Relaxed point defects in CoB (Cmcm)

Each is one defect in a periodic cell, named by the atoms that it adds and removes. Nearby atoms may have rearranged, and its site needn't be the most stable one. Unless it was free, the lattice is the bulk crystal's, which may come from another functional.

One interstitial H atom (B32Co32H, net moment 0.1 μB), relaxed in r2SCAN with the lattice free:
65
Lattice="-7.1289 -3.5689 0 2.8519 7.1371 -6.0295 -2.8519 -7.1371 -6.0295" pbc="T T T"
Co -4.281 -2.588 -11.315
B -1.436 -0.498 -11.292
Co -7.139 -4.561 -9.807
B -5.713 -3.053 -9.807
B -2.867 -3.056 -9.803
Co -5.718 -1.002 -9.812
Co -2.866 -0.994 -9.809
B -1.437 0.522 -9.797
Co -5.712 -6.152 -8.297
B -5.712 -4.096 -8.299
B -2.86 -4.095 -8.3
Co -4.286 -2.585 -8.299
Co -1.433 -2.584 -8.306
B -4.285 -0.536 -8.306
B -1.433 -0.528 -8.301
Co -2.863 0.98 -8.3
Co -0.003 0.984 -8.298
B -0.011 3.034 -8.307
Co -8.565 -8.132 -6.794
B -7.155 -6.611 -6.794
B -4.29 -6.605 -6.794
Co -7.144 -4.564 -6.794
Co -4.289 -4.563 -6.794
B -5.712 -3.054 -6.794
B -2.86 -3.056 -6.794
Co -5.718 -0.994 -6.794
Co -2.841 -1.006 -6.794
B -4.247 0.468 -6.794
B -1.433 0.514 -6.794
Co -4.264 2.572 -6.794
Co -1.462 2.563 -6.794
B -0.055 4.039 -6.794
H 1.402 5.209 -6.794
B -7.144 -7.663 -5.284
Co -5.712 -6.152 -5.291
Co -2.86 -6.154 -5.291
B -5.712 -4.096 -5.289
B -2.86 -4.095 -5.288
Co -4.286 -2.585 -5.288
Co -1.433 -2.584 -5.281
B -4.285 -0.536 -5.281
B -1.433 -0.528 -5.286
Co -2.863 0.98 -5.287
Co -0.003 0.984 -5.289
B -2.858 3.042 -5.282
B -0.011 3.034 -5.281
Co 1.418 4.555 -5.262
B -7.137 -6.625 -3.783
Co -7.139 -4.561 -3.78
Co -4.291 -4.566 -3.78
B -5.713 -3.053 -3.781
B -2.867 -3.056 -3.785
Co -5.718 -1.002 -3.775
Co -2.866 -0.994 -3.779
B -4.285 0.512 -3.775
B -1.437 0.522 -3.791
Co -1.439 2.571 -3.777
B -5.71 -4.095 -2.276
Co -4.281 -2.588 -2.272
Co -1.434 -2.582 -2.296
B -4.292 -0.526 -2.274
B -1.436 -0.498 -2.295
Co -0.008 0.983 -2.267
B -5.707 -3.041 -0.764
Co -2.896 -0.997 -0.764
